Relaxed surfaces of SnTa4Nb4O21 (P2/c)

Miller indices refer to the conventional cell with roughly a = 27.2 Å, b = 4.9 Å, c = 5.6 Å, beta = 91.8°. A slab's termination, or an adsorbate's site, needn't be the most stable one. Unless it was free, the lattice is the bulk crystal's, which may come from another functional.

A (100) slab (8 Nb, 42 O, 2 Sn and 8 Ta atoms), relaxed in r2SCAN with the first 40 atoms held:
60
Lattice="4.8806 0 0 0 5.5554 0 0 0 41.0365" pbc="T T F"
O 0.4 2.728 12.446
O 4.481 5.506 12.446
O 2.661 1.816 13.662
O 2.22 4.593 13.662
Nb 3.704 0.374 14.112
Nb 1.177 3.152 14.112
O 0.331 1.309 14.941
O 4.549 4.086 14.941
O 2.759 0.2 16.037
O 2.121 2.978 16.037
Ta 1.24 1.185 16.854
Ta 3.641 3.963 16.854
O 4.632 2.461 17.228
O 0.248 5.239 17.228
O 1.934 1.529 18.6
O 2.947 4.307 18.6
O 4.61 0.64 19.959
O 0.271 3.418 19.959
Nb 1.258 1.964 20.338
Nb 3.623 4.742 20.338
O 2.091 0.079 21.146
O 2.789 2.857 21.146
O 0.336 1.78 22.26
O 4.545 4.557 22.26
Ta 3.68 2.749 23.064
Ta 1.201 5.526 23.064
O 2.697 1.24 23.433
O 2.184 4.017 23.433
O 0.506 0.311 24.812
O 4.375 3.088 24.812
O 2.184 2.159 26.191
O 2.697 4.937 26.191
Ta 1.201 0.65 26.56
Ta 3.68 3.428 26.56
O 4.545 1.619 27.364
O 0.336 4.397 27.364
O 2.091 0.542 28.478
O 2.789 3.32 28.478
Nb 3.623 1.435 29.286
Nb 1.258 4.213 29.286
O 0.094 0.344 7.407
O 4.787 3.121 7.407
Nb 3.814 1.567 8.237
Nb 1.066 4.345 8.237
O 2.482 0.206 8.383
O 2.399 2.984 8.383
O 4.464 1.725 9.985
O 0.416 4.503 9.985
Sn 1.124 0.856 11.2
Sn 3.756 3.634 11.2
O 0.273 2.758 29.668
O 4.608 5.536 29.668
O 2.969 1.854 31.028
O 1.912 4.632 31.028
O 0.055 0.575 32.809
Ta 3.535 1.912 32.83
O 4.826 3.353 32.809
Ta 1.345 4.69 32.83
O 2.5 0.469 33.615
O 2.38 3.247 33.615
